Relaxed structures from a DFT study of the Ti vacancy at the prismatic ⟨a⟩ edge dislocation in Ti (P63/mmc)

They can include metastable forms and reference structures, such as a clean host or a free molecule. Learned potentials proposed many of the starting structures, and made any amorphous part.

The defect in the dipole's cell (Ti647), relaxed in PBEsol with the first 426 atoms held:
647
Lattice="39.0903 0 0 1.3669 30.2865 0 0 0 9.1859" pbc="T T T"
Ti 35.373 1.464 0.001
Ti 38.375 1.549 0.001
Ti 2.349 1.72 0.001
Ti 5.351 1.794 0.001
Ti 8.366 1.8 0.001
Ti 11.387 1.804 0.001
Ti 14.396 1.802 0.001
Ti 36.849 3.979 0.001
Ti 0.764 4.079 0.001
Ti 3.854 4.269 0.001
Ti 6.862 4.295 0.001
Ti 9.87 4.295 0.001
Ti 12.877 4.305 0.001
Ti 38.282 6.525 0.001
Ti 2.228 6.642 0.002
Ti 5.391 6.898 0.001
Ti 8.375 6.884 0.002
Ti 11.351 6.891 0.001
Ti 36.578 9 0.001
Ti 39.423 9.109 0.001
Ti 3.113 9.296 0.001
Ti 5.839 9.607 0.001
Ti 8.523 9.632 0
Ti 11.192 9.638 0.001
Ti 37.869 11.627 0.001
Ti 1.561 11.802 0.001
Ti 4.327 12.024 0.001
Ti 7.117 12.158 0
Ti 9.85 12.176 0
Ti 12.583 12.172 0
Ti 36.386 14.142 0.001
Ti 39.161 14.312 0.001
Ti 2.85 14.49 0
Ti 5.649 14.619 0
Ti 14.035 14.642 0
Ti 8.451 14.713 0
Ti 11.234 14.721 0
Ti 34.924 16.655 0.001
Ti 37.693 16.821 0.001
Ti 1.383 16.986 0.001
Ti 4.19 17.102 0
Ti 15.478 17.134 0
Ti 7.008 17.199 0
Ti 12.66 17.216 0
Ti 9.834 17.254 0
Ti 30.769 19.231 0.002
Ti 33.468 19.152 0.001
Ti 36.209 19.306 0.001
Ti 19.756 19.527 0.001
Ti 38.987 19.47 0.001
Ti 2.712 19.585 0
Ti 16.933 19.626 0.001
Ti 5.546 19.679 0
Ti 8.393 19.742 0
Ti 14.098 19.705 0
Ti 11.25 19.751 0
Ti 34.741 21.741 0.002
Ti 24.06 21.888 0.001
Ti 32.104 21.859 0
Ti 37.467 21.936 0.001
Ti 1.205 22.046 0.001
Ti 21.252 21.999 0.001
Ti 4.048 22.139 0
Ti 18.423 22.095 0.001
Ti 6.919 22.209 0
Ti 9.806 22.24 0
Ti 12.693 22.23 0
Ti 15.567 22.177 0
Ti 26.202 24.34 0.001
Ti 35.342 24.343 0.001
Ti 29.25 24.415 0.001
Ti 32.283 24.418 0.001
Ti 23.085 24.453 0.001
Ti 38.474 24.483 0.001
Ti 2.381 24.583 0.001
Ti 17.145 24.63 0.001
Ti 20.098 24.551 0.001
Ti 5.343 24.656 0.001
Ti 8.299 24.703 0.001
Ti 11.252 24.716 0.001
Ti 14.201 24.69 0
Ti 24.738 26.79 0.001
Ti 27.73 26.785 0.001
Ti 30.761 26.802 0.001
Ti 33.795 26.784 0.001
Ti 36.793 26.791 0.001
Ti 21.702 26.948 0.001
Ti 39.858 26.967 0.001
Ti 3.774 27.076 0.001
Ti 6.763 27.138 0.001
Ti 15.732 27.129 0.001
Ti 18.709 27.059 0.001
Ti 9.754 27.17 0.001
Ti 12.748 27.167 0.001
Ti 32.27 29.225 0.001
Ti 35.273 29.254 0.001
Ti 38.268 29.313 0.001
Ti 2.236 29.48 0.001
Ti 20.234 29.476 0.001
Ti 5.241 29.573 0.001
Ti 8.236 29.614 0.001
Ti 11.249 29.623 0.001
Ti 14.257 29.614 0.001
Ti 17.243 29.571 0.001
Ti 33.896 0.686 2.298
Ti 36.899 0.769 2.298
Ti 0.867 0.935 2.298
Ti 3.864 1.004 2.298
Ti 6.856 1.041 2.298
Ti 9.875 1.048 2.298
Ti 12.889 1.037 2.298
Ti 15.872 0.995 2.297
Ti 35.368 3.178 2.298
Ti 38.373 3.281 2.298
Ti 2.346 3.454 2.298
Ti 5.339 3.489 2.298
Ti 8.357 3.471 2.298
Ti 11.383 3.473 2.298
Ti 14.395 3.491 2.297
Ti 36.776 5.669 2.298
Ti 0.678 5.772 2.298
Ti 3.771 5.925 2.298
Ti 6.843 5.861 2.298
Ti 9.865 5.852 2.298
Ti 12.887 5.869 2.298
Ti 38.002 8.199 2.298
Ti 1.756 8.311 2.298
Ti 7.156 8.42 2.299
Ti 9.861 8.409 2.297
Ti 12.566 8.43 2.298
Ti 4.507 8.522 2.297
Ti 36.501 10.655 2.298
Ti 39.325 10.765 2.298
Ti 3.027 10.933 2.298
Ti 8.491 11.031 2.296
Ti 11.216 11.036 2.297
Ti 5.783 11.106 2.297
Ti 37.844 13.247 2.298
Ti 1.539 13.408 2.297
Ti 4.312 13.583 2.297
Ti 7.101 13.678 2.296
Ti 9.845 13.676 2.296
Ti 12.59 13.691 2.296
Ti 36.382 15.738 2.298
Ti 39.16 15.911 2.297
Ti 2.842 16.089 2.297
Ti 5.642 16.208 2.297
Ti 14.029 16.231 2.296
Ti 8.444 16.283 2.297
Ti 11.225 16.29 2.296
Ti 32.136 18.089 2.298
Ti 34.911 18.2 2.297
Ti 37.671 18.414 2.297
Ti 1.352 18.601 2.297
Ti 4.16 18.729 2.297
Ti 18.306 18.656 2.297
Ti 6.988 18.82 2.297
Ti 12.653 18.835 2.297
Ti 15.484 18.76 2.297
Ti 9.82 18.866 2.297
Ti 28.109 20.615 2.298
Ti 30.764 20.632 2.299
Ti 33.42 20.626 2.297
Ti 25.404 20.86 2.297
Ti 36.125 20.921 2.298
Ti 22.653 21.05 2.297
Ti 38.881 21.12 2.297
Ti 2.621 21.239 2.297
Ti 19.839 21.173 2.297
Ti 5.482 21.335 2.297
Ti 16.987 21.277 2.297
Ti 8.358 21.395 2.297
Ti 11.242 21.402 2.297
Ti 14.12 21.357 2.297
Ti 27.789 23.342 2.298
Ti 30.766 23.388 2.298
Ti 33.743 23.352 2.298
Ti 24.649 23.554 2.298
Ti 36.908 23.605 2.297
Ti 21.61 23.662 2.297
Ti 39.953 23.716 2.297
Ti 3.851 23.811 2.297
Ti 15.668 23.847 2.297
Ti 18.626 23.76 2.297
Ti 6.816 23.886 2.297
Ti 9.772 23.919 2.297
Ti 12.721 23.905 2.297
Ti 26.248 25.973 2.297
Ti 29.251 25.974 2.297
Ti 32.269 25.979 2.297
Ti 35.276 25.988 2.297
Ti 23.175 26.125 2.297
Ti 20.179 26.227 2.297
Ti 38.375 26.168 2.297
Ti 2.291 26.268 2.297
Ti 5.279 26.346 2.297
Ti 17.201 26.312 2.297
Ti 8.265 26.399 2.297
Ti 11.247 26.414 2.297
Ti 14.226 26.38 2.297
Ti 30.754 28.475 2.297
Ti 33.778 28.474 2.297
Ti 36.784 28.528 2.297
Ti 21.695 28.668 2.297
Ti 39.85 28.698 2.297
Ti 3.764 28.789 2.297
Ti 6.75 28.849 2.297
Ti 15.731 28.833 2.297
Ti 18.706 28.764 2.297
Ti 9.744 28.885 2.297
Ti 12.745 28.879 2.297
Ti 35.373 1.464 4.594
Ti 38.375 1.549 4.594
Ti 2.349 1.72 4.594
Ti 5.351 1.794 4.594
Ti 8.366 1.8 4.594
Ti 11.387 1.803 4.594
Ti 14.396 1.802 4.594
Ti 36.849 3.979 4.594
Ti 0.764 4.079 4.594
Ti 3.854 4.269 4.594
Ti 6.862 4.295 4.594
Ti 9.87 4.295 4.594
Ti 12.877 4.305 4.594
Ti 38.282 6.525 4.594
Ti 2.228 6.642 4.595
Ti 5.39 6.898 4.594
Ti 8.375 6.884 4.595
Ti 11.351 6.89 4.594
Ti 36.578 9 4.594
Ti 39.423 9.109 4.594
Ti 3.113 9.296 4.594
Ti 5.839 9.607 4.594
Ti 8.523 9.632 4.593
Ti 11.192 9.638 4.594
Ti 37.869 11.626 4.594
Ti 1.561 11.802 4.594
Ti 4.327 12.024 4.593
Ti 7.117 12.158 4.593
Ti 9.85 12.176 4.593
Ti 12.583 12.172 4.593
Ti 36.386 14.142 4.594
Ti 39.161 14.313 4.594
Ti 2.85 14.49 4.593
Ti 5.649 14.619 4.593
Ti 14.035 14.642 4.593
Ti 8.451 14.714 4.593
Ti 11.234 14.721 4.593
Ti 34.924 16.655 4.594
Ti 37.693 16.821 4.594
Ti 1.383 16.986 4.594
Ti 4.19 17.102 4.593
Ti 15.478 17.134 4.593
Ti 7.008 17.199 4.593
Ti 12.66 17.216 4.593
Ti 9.834 17.254 4.593
Ti 30.769 19.231 4.595
Ti 33.469 19.152 4.594
Ti 36.209 19.306 4.594
Ti 19.756 19.527 4.594
Ti 38.987 19.47 4.594
Ti 2.712 19.585 4.593
Ti 16.933 19.626 4.593
Ti 5.546 19.679 4.593
Ti 8.393 19.742 4.593
Ti 14.098 19.705 4.593
Ti 11.25 19.751 4.593
Ti 26.777 21.735 4.591
Ti 34.741 21.741 4.595
Ti 24.06 21.888 4.594
Ti 29.419 21.854 4.593
Ti 32.104 21.858 4.592
Ti 37.467 21.935 4.594
Ti 1.205 22.046 4.594
Ti 21.252 21.999 4.594
Ti 4.048 22.139 4.593
Ti 18.423 22.095 4.593
Ti 6.919 22.209 4.593
Ti 9.806 22.24 4.593
Ti 12.693 22.23 4.593
Ti 15.567 22.177 4.593
Ti 26.202 24.34 4.594
Ti 35.342 24.343 4.594
Ti 29.249 24.415 4.594
Ti 32.283 24.418 4.594
Ti 23.085 24.453 4.594
Ti 38.474 24.483 4.594
Ti 2.381 24.582 4.593
Ti 17.145 24.63 4.593
Ti 20.098 24.551 4.594
Ti 5.343 24.656 4.594
Ti 8.299 24.703 4.593
Ti 11.252 24.716 4.593
Ti 14.201 24.69 4.593
Ti 24.738 26.79 4.594
Ti 27.73 26.785 4.594
Ti 30.761 26.802 4.594
Ti 33.795 26.784 4.594
Ti 36.793 26.791 4.594
Ti 21.702 26.948 4.594
Ti 39.858 26.967 4.594
Ti 3.774 27.076 4.594
Ti 6.763 27.138 4.594
Ti 15.732 27.129 4.594
Ti 18.709 27.059 4.594
Ti 9.754 27.17 4.594
Ti 12.748 27.167 4.594
Ti 32.27 29.225 4.594
Ti 35.273 29.254 4.594
Ti 38.268 29.313 4.594
Ti 2.236 29.48 4.594
Ti 20.234 29.476 4.594
Ti 5.241 29.573 4.594
Ti 8.236 29.614 4.594
Ti 11.249 29.623 4.594
Ti 14.257 29.615 4.594
Ti 17.243 29.571 4.594
Ti 33.896 0.685 6.891
Ti 36.899 0.769 6.89
Ti 0.867 0.935 6.891
Ti 3.864 1.004 6.89
Ti 6.856 1.041 6.891
Ti 9.875 1.048 6.891
Ti 12.889 1.037 6.89
Ti 15.872 0.995 6.89
Ti 35.368 3.178 6.891
Ti 38.373 3.281 6.891
Ti 2.346 3.454 6.891
Ti 5.339 3.489 6.891
Ti 8.357 3.471 6.891
Ti 11.383 3.473 6.891
Ti 14.395 3.491 6.89
Ti 36.776 5.669 6.891
Ti 0.678 5.773 6.891
Ti 3.771 5.925 6.891
Ti 6.843 5.861 6.89
Ti 9.865 5.852 6.891
Ti 12.887 5.869 6.891
Ti 38.002 8.199 6.891
Ti 1.756 8.311 6.891
Ti 7.156 8.42 6.893
Ti 9.861 8.409 6.89
Ti 12.566 8.43 6.89
Ti 4.507 8.522 6.89
Ti 36.501 10.655 6.891
Ti 39.325 10.765 6.891
Ti 3.027 10.933 6.891
Ti 8.491 11.031 6.889
Ti 11.216 11.037 6.89
Ti 5.783 11.106 6.89
Ti 37.844 13.247 6.891
Ti 1.539 13.408 6.89
Ti 4.312 13.583 6.89
Ti 7.101 13.678 6.889
Ti 9.845 13.676 6.89
Ti 12.59 13.691 6.889
Ti 36.382 15.738 6.891
Ti 39.16 15.911 6.89
Ti 2.842 16.089 6.89
Ti 5.642 16.209 6.89
Ti 14.029 16.231 6.89
Ti 8.444 16.283 6.89
Ti 11.226 16.29 6.89
Ti 32.136 18.089 6.891
Ti 34.912 18.2 6.89
Ti 37.67 18.414 6.89
Ti 1.352 18.601 6.89
Ti 4.16 18.729 6.89
Ti 18.306 18.656 6.89
Ti 6.988 18.82 6.89
Ti 12.653 18.835 6.89
Ti 15.484 18.76 6.89
Ti 9.82 18.866 6.89
Ti 28.108 20.614 6.891
Ti 30.764 20.632 6.891
Ti 33.42 20.626 6.89
Ti 25.404 20.861 6.89
Ti 36.125 20.92 6.891
Ti 22.653 21.05 6.89
Ti 38.881 21.12 6.891
Ti 2.621 21.239 6.89
Ti 19.839 21.173 6.89
Ti 5.482 21.335 6.89
Ti 16.987 21.277 6.89
Ti 8.358 21.395 6.89
Ti 11.242 21.402 6.89
Ti 14.12 21.357 6.89
Ti 27.79 23.342 6.891
Ti 30.766 23.387 6.891
Ti 33.743 23.352 6.891
Ti 24.649 23.554 6.891
Ti 36.907 23.605 6.89
Ti 21.61 23.662 6.89
Ti 39.953 23.716 6.89
Ti 3.851 23.811 6.89
Ti 15.668 23.847 6.89
Ti 18.626 23.76 6.89
Ti 6.816 23.886 6.89
Ti 9.772 23.919 6.89
Ti 12.721 23.905 6.89
Ti 26.248 25.973 6.89
Ti 29.251 25.974 6.89
Ti 32.269 25.979 6.89
Ti 35.276 25.987 6.89
Ti 23.175 26.124 6.89
Ti 20.179 26.227 6.89
Ti 38.375 26.168 6.89
Ti 2.291 26.268 6.89
Ti 5.279 26.346 6.89
Ti 17.201 26.312 6.89
Ti 8.265 26.399 6.89
Ti 11.247 26.414 6.89
Ti 14.226 26.38 6.89
Ti 30.754 28.475 6.89
Ti 33.778 28.474 6.89
Ti 36.784 28.528 6.89
Ti 21.695 28.668 6.89
Ti 39.85 28.698 6.89
Ti 3.764 28.789 6.89
Ti 6.75 28.849 6.89
Ti 15.731 28.832 6.89
Ti 18.706 28.764 6.89
Ti 9.744 28.885 6.89
Ti 12.745 28.879 6.89
Ti 26.777 21.735 9.185
Ti 29.419 21.854 9.185
Ti 26.383 1.42 0.001
Ti 29.38 1.396 0.001
Ti 32.384 1.412 0.001
Ti 23.419 1.479 0.001
Ti 20.43 1.577 0.001
Ti 17.388 1.732 0.001
Ti 27.886 3.884 0.001
Ti 30.863 3.87 0.001
Ti 33.857 3.911 0.001
Ti 21.94 4.016 0.001
Ti 24.918 3.951 0.001
Ti 18.958 4.114 0.001
Ti 15.885 4.289 0.001
Ti 23.523 6.448 -0.001
Ti 26.367 6.393 0.001
Ti 29.347 6.38 0.001
Ti 32.327 6.381 0.001
Ti 35.3 6.435 0.001
Ti 20.549 6.588 0
Ti 17.493 6.691 0.001
Ti 14.338 6.915 0.001
Ti 27.922 8.945 0.002
Ti 30.814 8.878 0.001
Ti 33.699 8.912 0.001
Ti 22.267 9.121 0
Ti 19.403 9.174 0.001
Ti 16.619 9.346 0.001
Ti 13.881 9.623 0.001
Ti 26.576 11.422 0.001
Ti 29.361 11.41 0.001
Ti 32.219 11.434 0.001
Ti 35.053 11.506 0.001
Ti 23.699 11.555 0.001
Ti 20.948 11.69 0.001
Ti 18.148 11.869 0.001
Ti 15.374 12.056 0.001
Ti 27.988 14.001 0.001
Ti 30.79 13.961 0.001
Ti 33.585 14.03 0.001
Ti 25.189 14.067 0.001
Ti 22.403 14.236 0.001
Ti 19.619 14.377 0.001
Ti 16.836 14.531 0.001
Ti 26.634 16.617 0.002
Ti 29.405 16.557 0.002
Ti 32.141 16.572 0.002
Ti 23.857 16.754 0.001
Ti 21.085 16.899 0.001
Ti 18.289 17.033 0.001
Ti 28.065 19.146 0.002
Ti 25.329 19.258 0.001
Ti 22.559 19.405 0.001
Ti 29.245 29.228 0.001
Ti 23.264 29.322 0.001
Ti 26.248 29.258 0.001
Ti 24.877 0.68 2.302
Ti 27.873 0.654 2.296
Ti 30.889 0.66 2.297
Ti 21.887 0.765 2.296
Ti 18.858 0.922 2.296
Ti 26.387 3.119 2.295
Ti 29.37 3.115 2.302
Ti 32.37 3.129 2.297
Ti 23.405 3.178 2.294
Ti 20.421 3.297 2.302
Ti 17.384 3.457 2.297
Ti 24.952 5.615 2.324
Ti 27.88 5.589 2.291
Ti 30.84 5.574 2.289
Ti 33.807 5.606 2.297
Ti 22.02 5.702 2.298
Ti 19.038 5.801 2.286
Ti 15.958 5.939 2.297
Ti 29.356 8.05 2.292
Ti 26.472 8.092 2.27
Ti 32.255 8.057 2.301
Ti 35.144 8.111 2.297
Ti 20.814 8.248 2.287
Ti 23.649 8.154 2.268
Ti 17.975 8.352 2.3
Ti 15.221 8.542 2.295
Ti 27.953 10.549 2.321
Ti 30.811 10.539 2.295
Ti 25.102 10.594 2.266
Ti 33.66 10.571 2.296
Ti 22.274 10.708 2.321
Ti 19.46 10.829 2.293
Ti 16.682 10.977 2.296
Ti 13.925 11.123 2.297
Ti 29.38 13.044 2.296
Ti 26.547 13.078 2.289
Ti 32.214 13.052 2.302
Ti 35.034 13.135 2.297
Ti 23.738 13.184 2.294
Ti 20.935 13.329 2.293
Ti 18.155 13.47 2.301
Ti 15.38 13.616 2.296
Ti 30.782 15.541 2.296
Ti 27.976 15.582 2.301
Ti 33.585 15.617 2.297
Ti 25.184 15.681 2.288
Ti 22.401 15.831 2.303
Ti 19.62 15.992 2.295
Ti 16.834 16.133 2.296
Ti 29.407 18.078 2.297
Ti 26.638 18.16 2.297
Ti 23.876 18.341 2.298
Ti 21.103 18.514 2.296
Ti 24.735 28.513 2.297
Ti 27.735 28.467 2.297
Ti 26.396 1.42 4.594
Ti 29.381 1.393 4.594
Ti 32.383 1.412 4.594
Ti 23.409 1.482 4.594
Ti 20.428 1.574 4.594
Ti 17.391 1.732 4.594
Ti 24.915 3.926 4.594
Ti 27.876 3.895 4.594
Ti 30.875 3.874 4.594
Ti 33.862 3.909 4.594
Ti 21.955 4.024 4.593
Ti 18.949 4.124 4.593
Ti 15.88 4.287 4.593
Ti 26.442 6.438 4.594
Ti 29.393 6.356 4.594
Ti 32.329 6.37 4.594
Ti 35.299 6.436 4.594
Ti 23.478 6.513 4.593
Ti 20.496 6.573 4.593
Ti 17.494 6.681 4.594
Ti 14.338 6.917 4.594
Ti 27.918 8.868 4.594
Ti 30.805 8.881 4.594
Ti 33.705 8.913 4.594
Ti 22.236 9.032 4.593
Ti 25.069 8.964 4.593
Ti 19.403 9.181 4.594
Ti 16.611 9.342 4.594
Ti 13.88 9.623 4.594
Ti 29.391 11.422 4.594
Ti 32.225 11.425 4.594
Ti 26.525 11.464 4.594
Ti 35.053 11.507 4.594
Ti 23.755 11.564 4.593
Ti 20.917 11.707 4.593
Ti 18.141 11.861 4.594
Ti 15.373 12.056 4.593
Ti 27.986 13.988 4.594
Ti 30.786 13.973 4.594
Ti 33.588 14.033 4.594
Ti 25.19 14.112 4.594
Ti 22.403 14.21 4.594
Ti 19.624 14.387 4.593
Ti 16.833 14.533 4.593
Ti 26.627 16.622 4.595
Ti 29.408 16.561 4.595
Ti 32.142 16.571 4.595
Ti 23.865 16.751 4.594
Ti 21.082 16.901 4.594
Ti 18.289 17.032 4.594
Ti 28.066 19.145 4.595
Ti 25.329 19.261 4.594
Ti 22.558 19.403 4.594
Ti 29.245 29.229 4.594
Ti 23.265 29.322 4.594
Ti 26.247 29.255 4.594
Ti 24.877 0.679 6.886
Ti 27.873 0.654 6.892
Ti 30.889 0.66 6.891
Ti 21.886 0.764 6.891
Ti 18.858 0.922 6.891
Ti 26.387 3.119 6.893
Ti 29.37 3.114 6.887
Ti 32.371 3.129 6.892
Ti 23.405 3.179 6.894
Ti 20.421 3.296 6.885
Ti 17.384 3.457 6.89
Ti 24.952 5.615 6.864
Ti 27.88 5.589 6.897
Ti 30.84 5.574 6.9
Ti 33.807 5.606 6.891
Ti 22.019 5.702 6.888
Ti 19.038 5.801 6.9
Ti 15.958 5.939 6.89
Ti 29.356 8.05 6.896
Ti 26.472 8.093 6.919
Ti 32.255 8.057 6.887
Ti 35.144 8.111 6.892
Ti 20.814 8.248 6.9
Ti 23.65 8.155 6.92
Ti 17.975 8.352 6.887
Ti 15.221 8.543 6.892
Ti 27.954 10.55 6.866
Ti 30.811 10.539 6.893
Ti 25.101 10.594 6.921
Ti 33.66 10.571 6.892
Ti 22.274 10.709 6.865
Ti 19.461 10.83 6.894
Ti 16.682 10.976 6.891
Ti 13.925 11.123 6.89
Ti 29.38 13.044 6.892
Ti 26.547 13.079 6.899
Ti 32.214 13.052 6.886
Ti 35.034 13.135 6.891
Ti 23.739 13.183 6.893
Ti 20.935 13.329 6.893
Ti 18.155 13.47 6.885
Ti 15.38 13.616 6.89
Ti 30.783 15.541 6.892
Ti 27.976 15.582 6.887
Ti 33.585 15.617 6.891
Ti 25.184 15.681 6.9
Ti 22.401 15.831 6.885
Ti 19.62 15.992 6.891
Ti 16.834 16.133 6.89
Ti 29.407 18.078 6.892
Ti 26.638 18.16 6.892
Ti 23.876 18.341 6.89
Ti 21.103 18.514 6.891
Ti 24.735 28.513 6.891
Ti 27.735 28.467 6.89

The defect in the perfect supercell (Ti255), relaxed in PBEsol with the first 38 atoms held:
255
Lattice="23.2114 0 0 11.6057 20.1017 0 0 0 9.1859" pbc="T T T"
Ti 11.606 1.675 0
Ti 11.606 6.701 0
Ti 10.155 9.213 0
Ti 13.056 9.213 0
Ti 17.409 11.726 0
Ti 29.014 11.726 0
Ti 21.761 14.239 0
Ti 24.662 14.239 0
Ti 23.212 16.751 0
Ti 11.606 3.35 2.297
Ti 11.606 8.376 2.297
Ti 7.254 10.888 2.297
Ti 15.958 10.888 2.297
Ti 20.31 13.401 2.297
Ti 23.212 13.401 2.297
Ti 26.113 13.401 2.297
Ti 21.761 15.914 2.297
Ti 24.662 15.914 2.297
Ti 23.212 18.427 2.297
Ti 11.606 1.675 4.593
Ti 11.606 6.701 4.593
Ti 10.155 9.213 4.593
Ti 13.056 9.213 4.593
Ti 17.409 11.726 4.593
Ti 29.014 11.726 4.593
Ti 21.761 14.239 4.593
Ti 24.662 14.239 4.593
Ti 23.212 16.751 4.593
Ti 11.606 3.35 6.889
Ti 11.606 8.376 6.889
Ti 7.254 10.888 6.889
Ti 15.958 10.888 6.889
Ti 20.31 13.401 6.889
Ti 23.212 13.401 6.889
Ti 26.113 13.401 6.889
Ti 21.761 15.914 6.889
Ti 24.662 15.914 6.889
Ti 23.212 18.427 6.889
Ti 2.882 1.725 0
Ti 8.696 1.674 0
Ti 14.518 1.675 0
Ti 17.419 1.677 -0.001
Ti 20.329 1.724 -0.001
Ti 7.25 4.192 -0.001
Ti 10.156 4.186 0
Ti 13.059 4.186 0
Ti 15.965 4.193 -0.001
Ti 5.805 6.695 -0.001
Ti 8.703 6.7 0
Ti 14.51 6.7 0
Ti 17.409 6.695 -0.001
Ti 7.253 9.214 0
Ti 15.96 9.214 0
Ti 18.866 9.207 0
Ti 21.761 9.204 -0.001
Ti 24.663 9.204 -0.001
Ti 27.559 9.207 -0.001
Ti 8.704 11.728 0
Ti 11.607 11.728 0
Ti 14.51 11.727 0
Ti 20.312 11.726 0
Ti 23.212 11.723 0
Ti 26.113 11.726 0
Ti 10.163 14.242 0
Ti 13.051 14.241 0
Ti 15.956 14.248 0
Ti 18.86 14.241 0
Ti 27.565 14.241 0
Ti 30.47 14.248 0
Ti 11.608 16.776 -0.001
Ti 14.503 16.759 0
Ti 17.4 16.757 -0.001
Ti 20.308 16.753 0
Ti 26.118 16.754 0
Ti 29.025 16.756 0
Ti 31.922 16.759 0
Ti 13.005 19.258 0
Ti 15.928 19.283 -0.001
Ti 18.852 19.269 0
Ti 21.76 19.264 0
Ti 24.666 19.264 0
Ti 27.574 19.271 0
Ti 30.497 19.282 -0.001
Ti 33.417 19.255 0
Ti 1.429 0.85 2.271
Ti 4.331 0.844 2.29
Ti 7.242 0.838 2.299
Ti 10.151 0.838 2.296
Ti 13.059 0.838 2.296
Ti 15.967 0.838 2.3
Ti 18.879 0.845 2.291
Ti 21.78 0.848 2.273
Ti 8.703 3.35 2.295
Ti 20.31 3.35 2.316
Ti 23.212 3.326 2.268
Ti 2.901 3.351 2.315
Ti 5.809 3.353 2.293
Ti 14.508 3.351 2.295
Ti 17.401 3.354 2.295
Ti 21.764 5.841 2.289
Ti 24.657 5.843 2.289
Ti 4.358 5.867 2.293
Ti 7.255 5.864 2.3
Ti 10.154 5.863 2.296
Ti 13.055 5.863 2.296
Ti 15.954 5.864 2.3
Ti 18.852 5.866 2.294
Ti 5.802 8.375 2.295
Ti 8.704 8.375 2.296
Ti 14.506 8.376 2.296
Ti 17.408 8.375 2.295
Ti 20.313 8.366 2.299
Ti 23.21 8.361 2.288
Ti 26.107 8.366 2.299
Ti 10.154 10.887 2.296
Ti 13.056 10.887 2.296
Ti 18.86 10.885 2.296
Ti 21.761 10.882 2.296
Ti 24.66 10.882 2.295
Ti 27.562 10.885 2.296
Ti 8.705 13.401 2.295
Ti 11.605 13.397 2.3
Ti 14.506 13.401 2.295
Ti 17.406 13.403 2.296
Ti 29.016 13.403 2.296
Ti 10.155 15.905 2.295
Ti 13.055 15.905 2.295
Ti 15.951 15.921 2.3
Ti 18.854 15.917 2.296
Ti 27.568 15.917 2.296
Ti 30.47 15.921 2.3
Ti 11.604 18.426 2.317
Ti 14.49 18.441 2.291
Ti 17.394 18.433 2.289
Ti 20.304 18.428 2.296
Ti 26.119 18.428 2.296
Ti 29.027 18.434 2.288
Ti 31.931 18.439 2.291
Ti 2.876 1.654 4.592
Ti 5.785 1.679 4.592
Ti 8.7 1.675 4.593
Ti 14.513 1.676 4.593
Ti 17.429 1.679 4.592
Ti 20.338 1.654 4.593
Ti 23.213 1.677 4.591
Ti 4.358 4.191 4.591
Ti 7.255 4.185 4.592
Ti 10.155 4.187 4.593
Ti 13.06 4.188 4.593
Ti 15.96 4.185 4.593
Ti 18.857 4.191 4.591
Ti 21.795 4.176 4.59
Ti 24.631 4.177 4.591
Ti 5.802 6.703 4.592
Ti 8.706 6.701 4.593
Ti 14.506 6.702 4.593
Ti 17.413 6.703 4.592
Ti 20.318 6.683 4.591
Ti 23.213 6.711 4.591
Ti 26.108 6.683 4.591
Ti 7.253 9.213 4.593
Ti 15.96 9.212 4.593
Ti 18.863 9.21 4.593
Ti 21.768 9.211 4.592
Ti 24.657 9.211 4.592
Ti 27.562 9.21 4.593
Ti 8.706 11.729 4.593
Ti 11.607 11.724 4.593
Ti 14.508 11.728 4.593
Ti 20.311 11.724 4.593
Ti 23.212 11.728 4.593
Ti 26.113 11.724 4.593
Ti 10.154 14.241 4.593
Ti 13.061 14.241 4.593
Ti 15.957 14.243 4.593
Ti 18.859 14.241 4.593
Ti 27.566 14.241 4.593
Ti 30.469 14.243 4.593
Ti 11.607 16.747 4.593
Ti 14.496 16.768 4.592
Ti 17.411 16.759 4.593
Ti 20.312 16.751 4.593
Ti 26.113 16.751 4.593
Ti 29.015 16.76 4.593
Ti 31.93 16.767 4.593
Ti 13.064 19.3 4.593
Ti 15.966 19.26 4.593
Ti 18.855 19.261 4.592
Ti 21.76 19.265 4.593
Ti 24.667 19.265 4.593
Ti 27.571 19.261 4.593
Ti 30.458 19.26 4.592
Ti 33.362 19.299 4.593
Ti 1.43 0.849 6.908
Ti 4.33 0.845 6.893
Ti 7.242 0.837 6.886
Ti 10.151 0.838 6.89
Ti 13.059 0.838 6.89
Ti 15.967 0.838 6.886
Ti 18.879 0.844 6.893
Ti 21.782 0.849 6.912
Ti 20.31 3.349 6.867
Ti 23.211 3.327 6.908
Ti 2.902 3.35 6.865
Ti 5.81 3.354 6.889
Ti 8.703 3.35 6.89
Ti 14.507 3.35 6.89
Ti 17.401 3.354 6.89
Ti 21.763 5.841 6.893
Ti 24.658 5.841 6.891
Ti 4.359 5.866 6.889
Ti 7.255 5.864 6.886
Ti 10.155 5.862 6.89
Ti 13.055 5.863 6.89
Ti 15.954 5.865 6.885
Ti 18.851 5.867 6.89
Ti 5.802 8.375 6.891
Ti 8.704 8.375 6.89
Ti 14.506 8.376 6.89
Ti 17.407 8.375 6.891
Ti 20.313 8.366 6.885
Ti 23.21 8.361 6.896
Ti 26.107 8.366 6.885
Ti 10.154 10.887 6.89
Ti 13.056 10.887 6.89
Ti 18.86 10.885 6.89
Ti 21.761 10.882 6.89
Ti 24.66 10.882 6.89
Ti 27.562 10.885 6.89
Ti 8.705 13.401 6.891
Ti 11.605 13.397 6.885
Ti 14.506 13.4 6.891
Ti 17.406 13.403 6.89
Ti 29.016 13.403 6.89
Ti 10.155 15.905 6.891
Ti 13.056 15.905 6.891
Ti 15.951 15.922 6.886
Ti 18.854 15.917 6.89
Ti 27.568 15.917 6.89
Ti 30.47 15.921 6.886
Ti 11.605 18.426 6.868
Ti 14.489 18.439 6.895
Ti 17.395 18.433 6.897
Ti 20.303 18.428 6.89
Ti 26.119 18.428 6.89
Ti 29.027 18.433 6.897
Ti 31.931 18.44 6.893
Ti 5.795 1.677 9.185
Ti 21.729 4.148 9.183
Ti 4.334 4.177 9.184
Ti 18.881 4.177 9.184
Ti 24.697 4.151 9.184
Ti 20.315 6.693 9.184
Ti 23.212 6.666 9.184
Ti 26.111 6.693 9.184
